Relaxed structures: C2/m NbAs2(20-1) on Fd-3m C(110)

3 cells of NbAs2(20-1) on 8 of C(110), with [1-32] along [1-1-2]; the film is strained by +3.8% and −1.5% in the plane and −0.4% along its normal. The learned potential PET-MAD placed the film on the substrate, for up to three pairs of terminations. DFT then relaxed up to 6 Å on each side of the interface, with the rest of the substrate held and the rest of the film rigid, and the same atoms of each slab alone.

The interface (36 As, 176 C, 16 H and 18 Nb atoms), relaxed in r2SCAN+rVV10:
246
Lattice="5.0329 7.1176 0 -5.0329 7.1176 0 0 0 40.32" pbc="T T F"
H -0.001 1.197 6.71
H -1.259 3.25 6.711
H 1.258 3.25 6.711
H -2.518 4.755 6.71
H -0.001 4.755 6.71
H 2.515 4.755 6.71
H -3.775 6.809 6.711
H -1.259 6.809 6.711
H 1.258 6.809 6.711
H 3.774 6.809 6.711
H -2.518 8.314 6.71
H -0.001 8.314 6.71
H 2.515 8.314 6.71
H -1.259 10.368 6.711
H 1.257 10.368 6.711
H -0.001 11.873 6.71
C 0 1.797 7.622
C -1.258 2.65 7.622
C 1.258 2.65 7.622
C -2.517 5.356 7.622
C 0 5.356 7.622
C 2.516 5.356 7.622
C -3.775 6.209 7.622
C -1.258 6.209 7.622
C 1.258 6.209 7.622
C 3.775 6.209 7.622
C -2.517 8.915 7.622
C 0 8.915 7.622
C 2.516 8.915 7.622
C -1.258 9.768 7.622
C 1.258 9.768 7.622
C 0 12.474 7.622
C 0 0.886 8.851
C -1.259 3.561 8.85
C 1.258 3.561 8.85
C -2.517 4.444 8.851
C 0 4.444 8.851
C 2.516 4.444 8.851
C -3.775 7.12 8.85
C -1.259 7.12 8.85
C 1.258 7.12 8.85
C 3.774 7.12 8.85
C -2.517 8.003 8.851
C 0 8.003 8.851
C 2.516 8.003 8.851
C -1.259 10.679 8.85
C 1.258 10.679 8.85
C 0 11.562 8.851
C 0 1.778 10.106
C -1.259 2.669 10.106
C 1.258 2.669 10.106
C -2.516 5.337 10.106
C 0 5.337 10.106
C 2.517 5.337 10.106
C -3.775 6.227 10.106
C -1.259 6.227 10.106
C 1.258 6.228 10.106
C 3.774 6.228 10.106
C -2.516 8.896 10.106
C 0 8.896 10.106
C 2.517 8.896 10.106
C -1.259 9.786 10.106
C 1.258 9.786 10.106
C 0 12.455 10.106
C 0 0.89 11.361
C -1.258 3.559 11.361
C 1.258 3.559 11.361
C -2.517 4.448 11.361
C 0 4.449 11.361
C 2.517 4.448 11.361
C -3.775 7.118 11.361
C -1.258 7.118 11.361
C 1.258 7.118 11.361
C 3.775 7.118 11.361
C -2.516 8.007 11.361
C 0 8.007 11.361
C 2.516 8.007 11.361
C -1.258 10.676 11.361
C 1.258 10.676 11.361
C 0 11.566 11.361
C 0 1.779 12.619
C -1.258 2.669 12.619
C 1.258 2.669 12.619
C -2.517 5.338 12.619
C 0 5.338 12.619
C 2.517 5.338 12.619
C -3.775 6.228 12.619
C -1.258 6.228 12.619
C 1.258 6.228 12.619
C 3.775 6.228 12.619
C -2.517 8.897 12.619
C 0 8.897 12.619
C 2.516 8.897 12.619
C -1.258 9.787 12.619
C 1.258 9.787 12.619
C 0 12.456 12.619
C 0 0.89 13.877
C -1.258 3.559 13.877
C 1.258 3.559 13.877
C -2.517 4.448 13.877
C 0 4.449 13.877
C 2.517 4.448 13.877
C -3.775 7.118 13.877
C -1.258 7.118 13.877
C 1.258 7.118 13.877
C 3.775 7.118 13.877
C -2.516 8.007 13.877
C 0 8.007 13.877
C 2.516 8.007 13.877
C -1.258 10.676 13.877
C 1.258 10.676 13.877
C 0 11.566 13.877
C 0 1.779 15.136
C -1.258 2.669 15.136
C 1.258 2.669 15.136
C -2.517 5.338 15.136
C 0 5.338 15.136
C 2.517 5.338 15.136
C -3.775 6.228 15.136
C -1.258 6.228 15.136
C 1.258 6.228 15.136
C 3.775 6.228 15.136
C -2.517 8.897 15.136
C 0 8.897 15.136
C 2.516 8.897 15.136
C -1.258 9.787 15.136
C 1.258 9.787 15.136
C 0 12.456 15.136
C 0 0.89 16.394
C -1.258 3.559 16.394
C 1.258 3.559 16.394
C -2.517 4.448 16.394
C 0 4.449 16.394
C 2.517 4.448 16.394
C -3.775 7.118 16.394
C -1.258 7.118 16.394
C 1.258 7.118 16.394
C 3.775 7.118 16.394
C -2.516 8.007 16.394
C 0 8.007 16.394
C 2.516 8.007 16.394
C -1.258 10.676 16.394
C 1.258 10.676 16.394
C 0 11.566 16.394
C -1.25 2.645 17.642
C -2.517 5.341 17.618
C -0.001 5.35 17.645
C -3.774 6.231 17.642
C -1.261 6.231 17.642
C 1.253 9.763 17.642
C 0 12.467 17.646
C 0.006 1.768 17.657
C 1.259 2.677 17.657
C 2.519 5.35 17.665
C 1.264 6.233 17.666
C 3.773 6.236 17.668
C -2.518 8.906 17.656
C -0.003 8.885 17.657
C 2.517 8.881 17.674
C -1.259 9.791 17.654
C -2.517 4.388 18.843
C 0.001 0.867 18.947
C -1.257 3.557 18.86
C 1.257 3.607 18.924
C -0.019 4.455 18.89
C 2.518 4.473 18.933
C -3.766 7.13 18.912
C -1.267 7.13 18.912
C -2.517 7.998 18.919
C -0.001 7.984 18.947
C -1.256 10.722 18.922
C 1.256 10.675 18.86
C 0.018 11.572 18.892
C 1.249 7.104 18.972
C 3.783 7.107 18.974
C 2.515 7.996 19.003
C -2.516 5.333 19.939
C 0.029 1.838 20.107
C 1.263 2.632 20.071
C -1.232 2.675 20.098
C -0.083 5.332 20.14
C -3.702 6.161 20.077
C -1.331 6.161 20.077
C -2.517 8.96 20.094
C -0.03 8.956 20.106
C -1.264 9.75 20.07
C 1.233 9.792 20.099
C 0.083 12.45 20.141
C 2.516 5.344 20.216
C 1.204 6.168 20.22
C 3.828 6.168 20.22
C 2.517 8.999 20.243
As -0.757 4.053 21.659
As 0.756 11.17 21.659
As -2.517 6.817 21.771
As 2.516 4.208 21.89
As 0.894 7.051 22.019
As 4.139 7.051 22.019
Nb 0.954 2.01 22.197
Nb -0.954 9.127 22.196
Nb 2.516 8.977 22.583
Nb -2.517 4.811 23.543
Nb 0.805 4.899 23.711
Nb -0.806 12.016 23.711
As -4.116 6.915 24.153
As -0.917 6.915 24.153
As 2.517 6.922 24.274
As -0.817 2.844 24.417
As 0.816 9.961 24.417
As -2.517 10.08 24.477
As -2.517 4.511 26.295
As 0.845 4.544 26.353
As -0.847 11.661 26.353
As -4.19 7.644 26.572
As -0.835 7.644 26.572
As 2.52 7.644 26.572
Nb -0.841 2.547 27.162
Nb -2.518 9.665 27.162
Nb 0.837 9.665 27.162
Nb -0.838 5.497 28.238
Nb 2.517 5.497 28.238
Nb 0.839 12.615 28.238
As -2.518 7.519 28.829
As 0.838 7.519 28.829
As 4.193 7.519 28.829
As 0.837 3.464 29.064
As -0.841 10.582 29.064
As 2.514 10.582 29.064
As -0.842 5.216 30.916
As 2.513 5.216 30.916
As 0.835 12.334 30.916
As -2.517 8.269 31.229
As 0.839 8.269 31.229
As 4.194 8.269 31.229
Nb 0.836 3.187 31.782
Nb -0.842 10.305 31.782
Nb 2.514 10.305 31.782
Nb -2.522 6.093 32.791
Nb 0.833 6.093 32.791
Nb 4.188 6.093 32.791
As -4.197 8.065 33.374
As -0.841 8.065 33.374
As 2.514 8.065 33.374
As -0.843 4.197 33.657
As 2.512 4.197 33.657
As 0.835 11.315 33.657

The strained slab of C2/m NbAs2(20-1) alone (36 As and 18 Nb atoms), relaxed in r2SCAN+rVV10:
54
Lattice="5.0329 7.1176 0 -5.0329 7.1176 0 0 0 25.6" pbc="T T F"
As -0.84 3.879 6.797
As 2.515 3.879 6.797
As 0.838 10.996 6.797
As -2.518 7.147 7.077
As 0.837 7.147 7.077
As 4.193 7.147 7.077
Nb 0.838 1.976 7.699
Nb -0.84 9.093 7.699
Nb 2.515 9.094 7.699
Nb -2.518 4.879 8.687
Nb 0.838 4.879 8.687
Nb -0.84 11.997 8.687
As -4.195 6.907 9.239
As -0.84 6.907 9.239
As 2.515 6.907 9.239
As -0.84 2.906 9.559
As -2.518 10.024 9.559
As 0.837 10.024 9.559
As -2.518 4.58 11.418
As 0.837 4.58 11.418
As -0.84 11.697 11.418
As -4.191 7.672 11.671
As -0.836 7.672 11.671
As 2.52 7.672 11.671
Nb -0.841 2.575 12.261
Nb -2.519 9.693 12.261
Nb 0.836 9.693 12.261
Nb -0.839 5.525 13.337
Nb 2.516 5.525 13.337
Nb 0.839 12.643 13.337
As -2.518 7.547 13.928
As 0.837 7.547 13.928
As 4.192 7.547 13.928
As 0.836 3.492 14.163
As -0.841 10.61 14.163
As 2.514 10.61 14.163
As -0.843 5.244 16.015
As 2.512 5.244 16.015
As 0.835 12.362 16.015
As -2.517 8.298 16.328
As 0.838 8.298 16.328
As 4.193 8.298 16.328
Nb 0.835 3.215 16.881
Nb -0.842 10.333 16.881
Nb 2.513 10.333 16.881
Nb -2.523 6.121 17.891
Nb 0.832 6.121 17.891
Nb 4.188 6.121 17.891
As -4.197 8.094 18.474
As -0.842 8.094 18.474
As 2.513 8.094 18.474
As -0.844 4.226 18.756
As 2.512 4.226 18.756
As 0.834 11.343 18.756
